Relaxed surfaces of Cd2Hg2Te3Se (Pmm2)

Miller indices refer to the conventional cell with roughly a = 4.5 Å, b = 9.1 Å, c = 6.4 Å. A slab's termination, or an adsorbate's site, needn't be the most stable one. Unless it was free, the lattice is the bulk crystal's, which may come from another functional.

A (001) slab (8 Cd, 8 Hg, 4 Se and 12 Te atoms), relaxed in r2SCAN+rVV10 with the first 12 atoms held:
32
Lattice="9.103 0 0 0 9.0987 0 0 0 27.1597" pbc="T T F"
Te 0 2.355 11.925
Te 4.552 2.355 11.925
Te 0 6.743 11.925
Te 4.552 6.743 11.925
Hg 2.276 2.353 13.58
Hg 6.827 2.353 13.58
Hg 2.276 6.746 13.58
Hg 6.827 6.746 13.58
Te 2.276 0 15.147
Te 6.827 0 15.147
Se 2.276 4.549 15.139
Se 6.827 4.549 15.139
Hg 2.276 2.296 8.531
Hg 6.827 6.802 8.531
Te 6.827 0.322 8.63
Te 2.276 8.776 8.63
Se 6.827 4.339 8.677
Se 2.276 4.76 8.677
Cd 0 4.549 10.148
Cd 4.552 4.549 10.148
Cd 0 0 10.362
Cd 4.552 0 10.362
Cd 0 4.549 16.577
Cd 4.552 4.549 16.577
Cd 0 0 16.815
Cd 4.552 0 16.815
Te 0.349 2.348 18.403
Te 4.203 2.348 18.403
Te 4.9 6.751 18.403
Te 8.754 6.751 18.403
Hg 6.827 2.382 18.539
Hg 2.276 6.717 18.539

A (010) slab (8 Cd, 8 Hg, 4 Se and 12 Te atoms), relaxed in r2SCAN+rVV10:
32
Lattice="4.5515 0 0 0 12.7797 0 0 0 32.5774" pbc="T T F"
Se 2.276 11.072 7.175
Cd 0 12.038 7.865
Te 0 7.684 9.066
Hg 2.276 9.27 9.232
Te 0 1.715 9.312
Hg 2.276 3.008 10.265
Te 2.276 11.151 11.545
Cd 0 6.685 11.613
Cd 0 0.019 11.663
Te 2.276 5.003 12.074
Te 0 1.556 14.048
Hg 2.276 9.763 13.966
Te 0 8.085 14.068
Hg 2.276 3.186 14.315
Cd 0 6.273 16.234
Se 2.276 11.262 16.214
Cd 0 12.663 16.343
Se 2.276 4.872 16.364
Hg 2.276 9.576 18.262
Te 0 1.695 18.509
Te 0 7.945 18.529
Hg 2.276 3.373 18.611
Te 2.276 11.393 20.503
Cd 0 6.409 20.914
Cd 0 0.295 20.965
Te 2.276 4.761 21.033
Hg 2.276 9.398 22.312
Hg 2.276 2.881 23.345
Te 0 8.105 23.265
Te 0 1.294 23.511
Cd 0 5.648 24.712
Se 2.276 4.682 25.403

A (001) slab (4 Cd, 4 Hg, 2 Se and 6 Te atoms), relaxed in r2SCAN+rVV10 with the first 6 atoms held:
16
Lattice="4.5515 0 0 0 9.0987 0 0 0 26.8951" pbc="T T F"
Te 2.276 0 11.925
Se 2.276 4.549 11.917
Cd 0 4.549 13.315
Cd 0 0 13.58
Te 0 2.355 15.093
Te 0 6.743 15.093
Te 0 2.641 8.609
Te 0 6.458 8.609
Cd 0 0 8.68
Hg 2.276 2.385 10.314
Hg 2.276 6.714 10.314
Hg 2.276 1.77 16.69
Hg 2.276 7.328 16.69
Se 2.276 4.549 17.919
Te 2.276 0 18.716
Cd 0 4.549 18.863

A (100) slab (6 Cd, 6 Hg, 3 Se and 9 Te atoms), relaxed in r2SCAN+rVV10 with the first 8 atoms held:
24
Lattice="6.3899 0 0 0 9.0987 0 0 0 25.7588" pbc="T T F"
Te 4.756 0 11.742
Hg 3.189 2.353 11.742
Se 4.748 4.549 11.742
Hg 3.189 6.746 11.742
Cd 0.021 0 14.017
Te 1.534 2.355 14.017
Cd 6.146 4.549 14.017
Te 1.534 6.743 14.017
Te 4.895 0 6.895
Se 4.865 4.549 7.158
Hg 3.652 2.312 7.749
Hg 3.652 6.787 7.749
Cd 6.288 0 9.347
Te 1.492 2.321 9.49
Cd 6.137 4.549 9.455
Te 1.492 6.778 9.49
Se 4.639 4.549 16.194
Te 4.694 0 16.259
Hg 3.036 2.329 16.444
Hg 3.036 6.769 16.444
Cd 0.232 4.549 17.861
Cd 0.433 0 18.032
Te 1.631 2.357 18.849
Te 1.631 6.742 18.849

A (122) slab (10 Cd, 10 Hg, 5 Se and 15 Te atoms), relaxed in r2SCAN+rVV10 with the first 8 atoms held:
40
Lattice="11.1219 0 0 -3.6712 10.4947 0 0 0 23.6565" pbc="T T F"
Cd -0.14 4.044 11.724
Te 4.607 6.524 11.812
Te 0.882 1.416 11.893
Hg 3.695 1.391 11.932
Se 8.316 3.962 11.866
Hg 7.42 6.502 11.854
Te 0.924 9.206 11.871
Cd 3.737 9.183 11.912
Te 0.923 9.033 6.993
Te 0.862 1.286 7.089
Te 8.27 3.9 7.069
Se 4.476 6.477 7.283
Cd 3.498 0.927 7.867
Hg -0.218 3.686 7.936
Cd 6.965 6.199 7.911
Hg 3.516 8.817 7.954
Cd 3.533 5.305 9.448
Hg 0.096 7.968 9.426
Cd 0.078 0.093 9.512
Hg 7.496 2.836 9.52
Te 4.648 2.716 9.623
Se 0.878 5.349 9.639
Te -2.747 7.891 9.586
Te 8.372 0.109 9.672
Se 4.674 2.765 14.029
Te 0.913 5.3 14.039
Cd 7.35 2.761 14.09
Te 8.323 7.937 14.125
Te 8.31 0.088 14.168
Hg 3.755 5.338 14.243
Hg 0.013 0.15 14.322
Cd 0.025 7.962 14.291
Cd 3.435 1.171 15.651
Hg -0.318 3.526 15.774
Cd 7.108 6.199 15.877
Hg 3.374 8.828 15.915
Se 0.967 1.349 16.462
Te 8.188 3.76 16.592
Te 4.474 6.415 16.711
Te 0.753 9.273 16.655
